Relaxed structures from a DFT study of these cases:
- atomic P on the Si-terminated tetragonal MoSi2(112) surface; 1.2 P atoms/nm²
- subsurface interstitial P under the Si-terminated tetragonal MoSi2(112) surface; 1.2 P atoms/nm²
- inward diffusion of P at the Si-terminated tetragonal MoSi2(112) surface; 1.2 P atoms/nm²
- outward diffusion of P at the Si-terminated tetragonal MoSi2(112) surface; 1.2 P atoms/nm²
- the transition state for diffusion of P into the Si-terminated tetragonal MoSi2(112) surface; 1.2 P atoms/nm²

They can include metastable forms, forms that only their symmetry keeps from distorting, and reference structures, such as a clean host or a free molecule. Many lattices were held, and may come from another functional. Learned potentials proposed many of the starting structures, and made any amorphous part.

A slab (20 Mo, 1 P and 48 Si atoms), relaxed in rev-vdW-DF2 with the first 20 atoms held:
69
Lattice="9.0932 0 0 -4.5466 9.0856 0 0 0 24" pbc="T T F"
Si 2.273 3.452 5.5
Si 6.82 3.452 5.5
Si -2.273 7.995 5.5
Si 2.273 7.995 5.5
Si 0 2.289 6.172
Si 4.546 2.289 6.172
Si 0 6.832 6.172
Si 4.546 6.832 6.172
Mo 2.273 1.168 6.82
Mo 6.82 1.168 6.82
Mo -2.273 5.711 6.82
Mo 2.273 5.711 6.82
Si 0 0.047 7.468
Si 4.546 0.047 7.468
Si 0 4.59 7.468
Si 4.546 4.59 7.468
Si 2.273 3.426 8.141
Si 6.82 3.426 8.141
Si -2.273 7.969 8.141
Si 2.273 7.969 8.141
Mo 0.001 2.278 8.843
Mo 4.543 2.291 8.814
Mo 0.01 6.848 8.848
Mo 4.539 6.824 8.808
Si 2.286 1.164 9.406
Si 6.814 1.163 9.388
Si -2.278 5.702 9.403
Si 2.271 5.711 9.424
Si -4.477 9.041 10.007
Si 4.533 0.004 10.102
Si 4.535 4.547 10.101
Si -0.014 4.567 10.115
Mo 6.786 3.441 10.742
Mo 2.257 3.422 10.784
Mo -2.277 7.945 10.772
Mo 2.339 7.998 10.827
Si 4.419 2.339 11.428
Si -0.023 2.372 11.412
Si 4.59 6.771 11.372
Si 0.005 6.819 11.471
Si 6.498 1.269 11.957
Si 2.284 1.116 12.114
Si -2.238 5.671 12.136
Si 2.294 5.694 12.148
P 8.435 0.262 12.491
Mo 0.03 4.511 12.749
Mo -0.026 9.052 12.704
Mo 4.553 4.577 12.759
Si 6.829 3.401 13.332
Si -2.335 7.946 13.332
Si 2.274 3.402 13.42
Si 2.102 7.87 13.483
Si 4.524 2.3 14.234
Si -0.037 6.803 14.207
Mo 6.745 1.171 14.448
Si 4.646 6.522 14.392
Si 0.045 2.381 14.451
Mo 2.294 1.1 14.637
Mo -2.156 5.533 14.714
Mo 2.289 5.682 14.729
Mo 4.411 8.891 14.78
Si 4.507 0.026 15.321
Si 0.085 4.557 15.416
Si 4.586 4.432 15.465
Si -2.7 7.745 15.79
Si 6.95 3.18 15.908
Si 2.399 3.295 15.986
Si 2.013 8.066 16.204
Si 7.874 0.862 16.918
